Relaxed surfaces of CaSr2B2O6 (C2/c)

Miller indices refer to the conventional cell with roughly a = 9.7 Å, b = 8.9 Å, c = 6.6 Å, beta = 96.6°. A slab's termination, or an adsorbate's site, needn't be the most stable one. Unless it was free, the lattice is the bulk crystal's, which may come from another functional.

A (100) slab (12 B, 6 Ca, 36 O and 12 Sr atoms), relaxed in r2SCAN:
66
Lattice="6.5942 0 0 0 8.5974 0 0 0 29.1561" pbc="T T F"
O 1.517 2.866 7.525
O 4.814 5.731 7.525
Sr 3.741 3.555 7.887
Sr 0.444 5.042 7.887
B 0.554 2.137 8.171
B 3.851 6.46 8.171
O 0.595 0.804 8.46
O 3.892 7.794 8.46
O 5.996 2.846 8.615
O 2.699 5.752 8.615
Ca 5.087 0.723 9.521
Ca 1.79 7.875 9.521
O 3.72 2.774 10.201
O 0.423 5.824 10.201
B 2.735 2.014 10.819
B 6.032 6.583 10.819
O 2.938 0.649 10.947
O 6.235 7.949 10.947
O 1.613 2.62 11.335
Sr 5.954 3.658 11.273
Sr 2.656 4.939 11.273
O 4.91 5.977 11.335
Sr 1.056 0.622 12.828
O 5.412 1.698 12.753
O 2.115 6.9 12.753
Sr 4.353 7.975 12.828
O 4.144 3.678 13.233
O 0.847 4.919 13.233
B 4.311 2.29 13.315
B 1.013 6.307 13.315
O 3.318 1.542 13.922
O 0.02 7.056 13.922
Ca 2.096 3.5 14.578
Ca 5.393 5.097 14.578
O 0.874 1.542 15.234
O 4.171 7.056 15.234
B 6.475 2.29 15.841
B 3.178 6.307 15.841
O 0.048 3.678 15.924
O 3.345 4.919 15.924
Sr 3.136 0.622 16.328
Sr 6.433 7.975 16.328
O 5.373 1.698 16.403
O 2.076 6.9 16.403
O 2.579 2.62 17.821
O 5.876 5.977 17.821
Sr 4.832 3.658 17.883
Sr 1.535 4.939 17.883
O 1.254 0.649 18.209
O 4.551 7.949 18.209
B 1.456 2.014 18.337
B 4.753 6.583 18.337
O 0.471 2.774 18.955
O 3.768 5.824 18.955
Ca 5.698 0.723 19.635
Ca 2.401 7.875 19.635
O 4.79 2.846 20.541
O 1.492 5.752 20.541
O 3.597 0.804 20.696
O 0.299 7.794 20.696
B 3.637 2.137 20.985
B 0.34 6.46 20.985
Sr 0.45 3.555 21.27
Sr 3.747 5.042 21.27
O 2.674 2.866 21.631
O 5.972 5.731 21.631

A (310) slab (16 B, 8 Ca, 48 O and 16 Sr atoms), relaxed in r2SCAN:
88
Lattice="6.5942 0 0 0.4472 13.8424 0 0 0 28.0942" pbc="T T F"
O 6.087 1.946 8.026
O 5.335 4.268 7.96
B 5.149 2.94 8.183
O 3.062 9.132 8.583
O 3.912 2.552 8.8
O 4.464 7.152 8.795
Sr 1.654 1.679 8.978
Sr 6.578 6.042 8.966
B 3.303 7.813 8.955
O 3.346 13.053 9.016
Ca 4.197 10.881 9.062
Sr 3.502 4.898 9.526
O 2.212 7.187 9.608
Sr 5.005 0.561 9.709
B 2.301 12.63 9.811
O 1.225 3.992 9.913
Ca 1.313 9.361 10.059
O 1.174 13.37 10.061
O 2.412 11.358 10.412
O 5.665 10.007 10.545
B 0.124 3.637 10.635
O 5.712 4.546 10.933
O 6.494 7.802 10.986
O 6.547 2.322 11.097
B 5.467 8.718 11.092
O 3.321 1.133 11.615
O 4.343 8.445 11.829
O 4.963 12.899 11.8
B 3.891 13.692 12.122
O 3.267 4.963 12.152
Sr 0.61 12.07 12.2
Ca 4.532 2.966 12.298
Sr 2.213 7.262 12.265
O 1.54 9.729 12.643
Sr 3.877 10.777 12.619
Sr 5.528 6.259 12.74
Ca 1.218 1.455 12.765
O 2.869 13.203 12.934
B 2.271 4.488 12.985
O 1.173 5.254 13.291
B 0.515 9.401 13.519
O 2.435 3.229 13.573
O 6.153 10.341 13.867
O 0.406 8.117 14.033
O 5.741 2.069 14.061
O 7.035 13.687 14.227
O 3.712 6.958 14.521
B 5.632 0.785 14.575
O 4.974 4.932 14.803
B 3.876 5.699 15.109
O 3.726 10.826 15.16
Ca 4.929 8.731 15.329
Sr 0.619 3.928 15.355
O 4.607 0.458 15.452
Sr 2.717 13.252 15.475
Sr 3.934 2.924 15.829
Ca 1.615 7.221 15.796
O 2.88 5.224 15.942
Sr 5.984 11.959 15.894
B 2.703 10.337 15.972
O 1.804 1.742 16.265
O 1.631 11.129 16.294
O 2.826 9.054 16.479
B 0.68 1.468 17.002
O 6.194 7.864 16.997
O 6.247 2.384 17.108
O 0.435 5.64 17.161
O 0.482 0.179 17.55
B 6.023 6.549 17.459
O 4.182 12.671 17.682
Ca 4.834 0.825 18.035
O 5.42 10.659 18.034
O 4.922 6.195 18.181
B 4.294 11.399 18.284
Sr 1.142 9.626 18.385
O 3.935 2.999 18.486
Sr 2.645 5.288 18.568
Ca 2.397 13.147 19.032
B 2.844 2.373 19.139
Sr 6.163 4.144 19.128
Sr 4.493 8.507 19.116
O 3.249 10.976 19.078
O 1.683 3.034 19.299
O 2.235 7.635 19.294
O 3.085 1.055 19.511
B 0.998 7.247 19.911
O 0.812 5.919 20.134
O 6.655 8.24 20.068
